Relaxed surfaces of La2Pt2InSnGe2 (Immm)

Miller indices refer to the conventional cell with roughly a = 4.5 Å, b = 9.4 Å, c = 17.4 Å. A slab's termination, or an adsorbate's site, needn't be the most stable one. Unless it was free, the lattice is the bulk crystal's, which may come from another functional.

A (105) slab (12 Ge, 6 In, 12 La, 12 Pt and 6 Sn atoms), relaxed in RPBE:
48
Lattice="9.5475 0 0 -4.7738 14.383 0 0 0 22.7716" pbc="T T F"
Sn 4.774 4.992 8.193
Sn 4.774 9.586 8.228
In 0 4.625 8.31
In 0 9.681 8.448
La 4.774 1.302 8.48
Pt 2.532 3.61 8.487
Pt 7.015 3.61 8.487
Ge -1.369 12.817 8.519
Ge 1.369 12.817 8.519
La 4.774 12.904 8.683
Ge 1.278 1.531 8.919
Ge 8.269 1.531 8.919
La 2.491 7.275 8.921
La 7.057 7.275 8.921
Pt -2.443 10.637 9.392
Pt 2.443 10.637 9.392
Pt -2.336 14.362 10.559
Pt 2.336 14.362 10.559
Sn 4.774 6.098 11.064
In 0 6.164 11.133
La 0 12.029 11.268
La 2.531 3.526 11.386
La 7.016 3.526 11.386
Ge -1.471 9.265 11.386
Ge 1.471 9.265 11.386
Ge -3.303 12.17 11.386
Ge 3.303 12.17 11.386
La 4.774 9.406 11.504
In 0 0.888 11.639
Sn 4.774 0.954 11.708
Pt 2.438 7.073 12.213
Pt 7.11 7.073 12.213
Pt -2.331 10.798 13.38
Pt 2.331 10.798 13.38
Ge -1.278 5.521 13.852
Ge 1.278 5.521 13.852
La -2.283 14.16 13.851
La 2.283 14.16 13.851
La 0 8.531 14.088
Pt 2.532 3.442 14.284
Pt 7.015 3.442 14.284
La 4.774 5.75 14.292
Ge 3.405 8.618 14.252
Ge 6.142 8.618 14.252
In 4.774 11.754 14.323
In 0 2.427 14.461
Sn 0 11.849 14.544
Sn 4.774 2.06 14.578

A (105) slab with H added as an adsorbate (12 Ge, 1 H, 6 In, 12 La, 12 Pt and 6 Sn atoms), relaxed in RPBE with the first 27 atoms held:
49
Lattice="9.5475 0 0 -4.7738 14.383 0 0 0 22.7716" pbc="T T F"
Sn 4.774 4.992 6.943
Sn 4.774 9.586 6.978
In 0 4.625 7.06
La 4.774 1.302 7.23
Pt 2.532 3.61 7.237
Pt 7.015 3.61 7.237
In 0 9.681 7.198
Ge -1.369 12.817 7.269
Ge 1.369 12.817 7.269
La 4.774 12.904 7.433
Ge 1.278 1.531 7.669
Ge 8.269 1.531 7.669
La 2.491 7.275 7.671
La 7.057 7.275 7.671
Pt -2.443 10.637 8.142
Pt 2.443 10.637 8.142
Pt -2.336 14.362 9.309
Pt 2.336 14.362 9.309
Sn 4.774 6.098 9.814
In 0 6.164 9.883
La 0 12.029 10.018
La 2.531 3.526 10.136
La 7.016 3.526 10.136
Ge -1.471 9.265 10.136
Ge 1.471 9.265 10.136
Ge -3.303 12.17 10.136
Ge 3.303 12.17 10.136
In 0 0.979 10.329
La 4.773 9.407 10.254
Sn 4.773 0.937 10.476
Pt 2.435 7.063 10.946
Pt 7.113 7.063 10.946
Pt -2.337 10.811 12.142
Pt 2.336 10.814 12.142
Ge -1.283 5.528 12.597
Ge 1.282 5.529 12.6
La -2.389 14.175 12.593
La 2.385 14.178 12.596
La 0.001 8.535 12.838
Pt 2.546 3.449 13.044
Pt 7.003 3.449 13.043
La 4.77 5.741 13.041
Ge 3.371 8.573 12.983
Ge 6.176 8.572 12.983
H 4.772 13.757 12.998
In 4.774 11.564 13.145
In 0.001 2.482 13.185
Sn 4.775 2.038 13.327
Sn -0.001 11.891 13.283

A (105) slab with H added as an adsorbate (12 Ge, 1 H, 6 In, 12 La, 12 Pt and 6 Sn atoms), relaxed in RPBE with the first 27 atoms held:
49
Lattice="9.5475 0 0 -4.7738 14.383 0 0 0 22.7716" pbc="T T F"
Sn 4.774 4.992 6.943
Sn 4.774 9.586 6.978
In 0 4.625 7.06
La 4.774 1.302 7.23
Pt 2.532 3.61 7.237
Pt 7.015 3.61 7.237
In 0 9.681 7.198
Ge -1.369 12.817 7.269
Ge 1.369 12.817 7.269
La 4.774 12.904 7.433
Ge 1.278 1.531 7.669
Ge 8.269 1.531 7.669
La 2.491 7.275 7.671
La 7.057 7.275 7.671
Pt -2.443 10.637 8.142
Pt 2.443 10.637 8.142
Pt -2.336 14.362 9.309
Pt 2.336 14.362 9.309
Sn 4.774 6.098 9.814
In 0 6.164 9.883
La 0 12.029 10.018
La 2.531 3.526 10.136
La 7.016 3.526 10.136
Ge -1.471 9.265 10.136
Ge 1.471 9.265 10.136
Ge -3.303 12.17 10.136
Ge 3.303 12.17 10.136
La 4.758 9.409 10.277
In 0 0.898 10.389
Sn 4.773 0.957 10.456
Pt 2.446 7.082 10.968
Pt 7.101 7.087 11.034
Pt -2.319 10.83 12.146
Pt 2.342 10.805 12.141
Ge -1.281 5.527 12.632
Ge 1.276 5.522 12.598
La -2.272 14.167 12.601
La 2.275 14.162 12.595
La 0.042 8.536 12.815
Ge 6.093 8.658 12.884
Pt 2.529 3.442 13.039
Pt 7.018 3.448 13.043
La 4.721 5.72 13.032
Ge 3.316 8.604 13.048
In 4.779 11.799 13.084
In -0.003 2.428 13.203
Sn 4.776 2.07 13.324
Sn 0.011 11.853 13.307
H 6.35 8.008 14.338

A (105) slab with H added as an adsorbate (12 Ge, 1 H, 6 In, 12 La, 12 Pt and 6 Sn atoms), relaxed in RPBE with the first 27 atoms held:
49
Lattice="9.5475 0 0 -4.7738 14.383 0 0 0 22.7716" pbc="T T F"
Sn 4.774 4.992 6.943
Sn 4.774 9.586 6.978
In 0 4.625 7.06
La 4.774 1.302 7.23
Pt 2.532 3.61 7.237
Pt 7.015 3.61 7.237
In 0 9.681 7.198
Ge -1.369 12.817 7.269
Ge 1.369 12.817 7.269
La 4.774 12.904 7.433
Ge 1.278 1.531 7.669
Ge 8.269 1.531 7.669
La 2.491 7.275 7.671
La 7.057 7.275 7.671
Pt -2.443 10.637 8.142
Pt 2.443 10.637 8.142
Pt -2.336 14.362 9.309
Pt 2.336 14.362 9.309
Sn 4.774 6.098 9.814
In 0 6.164 9.883
La 0 12.029 10.018
La 2.531 3.526 10.136
La 7.016 3.526 10.136
Ge -1.471 9.265 10.136
Ge 1.471 9.265 10.136
Ge -3.303 12.17 10.136
Ge 3.303 12.17 10.136
La 4.774 9.403 10.241
In 0 0.866 10.395
Sn 4.774 0.964 10.464
Pt 2.437 7.079 10.971
Pt 7.11 7.079 10.971
Pt -2.336 10.824 12.096
Pt 2.336 10.824 12.096
Ge -1.281 5.525 12.606
Ge 1.282 5.525 12.608
La -2.31 14.179 12.6
La 2.31 14.179 12.599
La 0 8.56 12.899
Pt 2.53 3.439 13.031
Pt 7.018 3.44 13.031
La 4.774 5.76 13.039
Ge 3.406 8.639 12.995
Ge 6.142 8.638 12.994
In 4.774 11.739 13.076
In 0 2.431 13.225
Sn 4.774 2.061 13.338
Sn 0 11.807 13.394
H 0.001 10.431 14.605

A (105) slab with CH3 added as an adsorbate (1 C, 12 Ge, 3 H, 6 In, 12 La, 12 Pt and 6 Sn atoms), relaxed in RPBE with the first 27 atoms held:
52
Lattice="9.5475 0 0 -4.7738 14.383 0 0 0 22.7716" pbc="T T F"
Sn 4.774 4.992 6.943
Sn 4.774 9.586 6.978
In 0 4.625 7.06
La 4.774 1.302 7.23
Pt 2.532 3.61 7.237
Pt 7.015 3.61 7.237
In 0 9.681 7.198
Ge -1.369 12.817 7.269
Ge 1.369 12.817 7.269
La 4.774 12.904 7.433
Ge 1.278 1.531 7.669
Ge 8.269 1.531 7.669
La 2.491 7.275 7.671
La 7.057 7.275 7.671
Pt -2.443 10.637 8.142
Pt 2.443 10.637 8.142
Pt -2.336 14.362 9.309
Pt 2.336 14.362 9.309
Sn 4.774 6.098 9.814
In 0 6.164 9.883
La 0 12.029 10.018
La 2.531 3.526 10.136
La 7.016 3.526 10.136
Ge -1.471 9.265 10.136
Ge 1.471 9.265 10.136
Ge -3.303 12.17 10.136
Ge 3.303 12.17 10.136
La 4.763 9.404 10.3
In -0.001 0.893 10.39
Sn 4.773 0.958 10.456
Pt 2.445 7.079 10.971
Pt 7.096 7.1 11.089
Pt -2.324 10.829 12.134
Pt 2.339 10.804 12.139
Ge -1.275 5.508 12.626
Ge 1.272 5.511 12.601
La -2.274 14.163 12.6
La 2.269 14.151 12.596
La 0.066 8.529 12.801
Pt 2.522 3.422 13.039
Pt 7.01 3.439 13.04
La 4.668 5.694 13.007
Ge 6.094 8.677 12.955
Ge 3.316 8.601 13.064
In 4.777 11.799 13.076
In -0.013 2.414 13.206
Sn 4.773 2.056 13.331
Sn 0 11.84 13.307
C 6.463 8.199 14.923
H 6.151 7.182 15.219
H -2.014 8.282 15.174
H 5.914 8.921 15.541

A (105) slab with CH3 added as an adsorbate (1 C, 12 Ge, 3 H, 6 In, 12 La, 12 Pt and 6 Sn atoms), relaxed in RPBE with the first 27 atoms held:
52
Lattice="9.5475 0 0 -4.7738 14.383 0 0 0 22.7716" pbc="T T F"
Sn 4.774 4.992 6.943
Sn 4.774 9.586 6.978
In 0 4.625 7.06
La 4.774 1.302 7.23
Pt 2.532 3.61 7.237
Pt 7.015 3.61 7.237
In 0 9.681 7.198
Ge -1.369 12.817 7.269
Ge 1.369 12.817 7.269
La 4.774 12.904 7.433
Ge 1.278 1.531 7.669
Ge 8.269 1.531 7.669
La 2.491 7.275 7.671
La 7.057 7.275 7.671
Pt -2.443 10.637 8.142
Pt 2.443 10.637 8.142
Pt -2.336 14.362 9.309
Pt 2.336 14.362 9.309
Sn 4.774 6.098 9.814
In 0 6.164 9.883
La 0 12.029 10.018
La 2.531 3.526 10.136
La 7.016 3.526 10.136
Ge -1.471 9.265 10.136
Ge 1.471 9.265 10.136
Ge -3.303 12.17 10.136
Ge 3.303 12.17 10.136
La 4.773 9.402 10.243
In 0 0.89 10.377
Sn 4.774 0.987 10.443
Pt 2.436 7.075 10.971
Pt 7.111 7.076 10.972
Pt -2.338 10.803 12.105
Pt 2.338 10.806 12.105
Ge -1.282 5.524 12.617
Ge 1.284 5.524 12.619
La -2.314 14.201 12.566
La 2.314 14.199 12.565
La 0.001 8.531 12.841
Pt 2.535 3.437 13.032
Pt 7.012 3.439 13.033
La 4.774 5.747 13.037
Ge 3.407 8.633 12.999
Ge 6.138 8.633 13.001
In 4.774 11.744 13.068
In 0 2.441 13.214
Sn 4.774 2.046 13.338
Sn -0.002 11.815 13.346
H 0.175 9.803 15.437
C 0.006 10.896 15.411
H -0.955 11.105 15.897
H 0.828 11.351 15.979
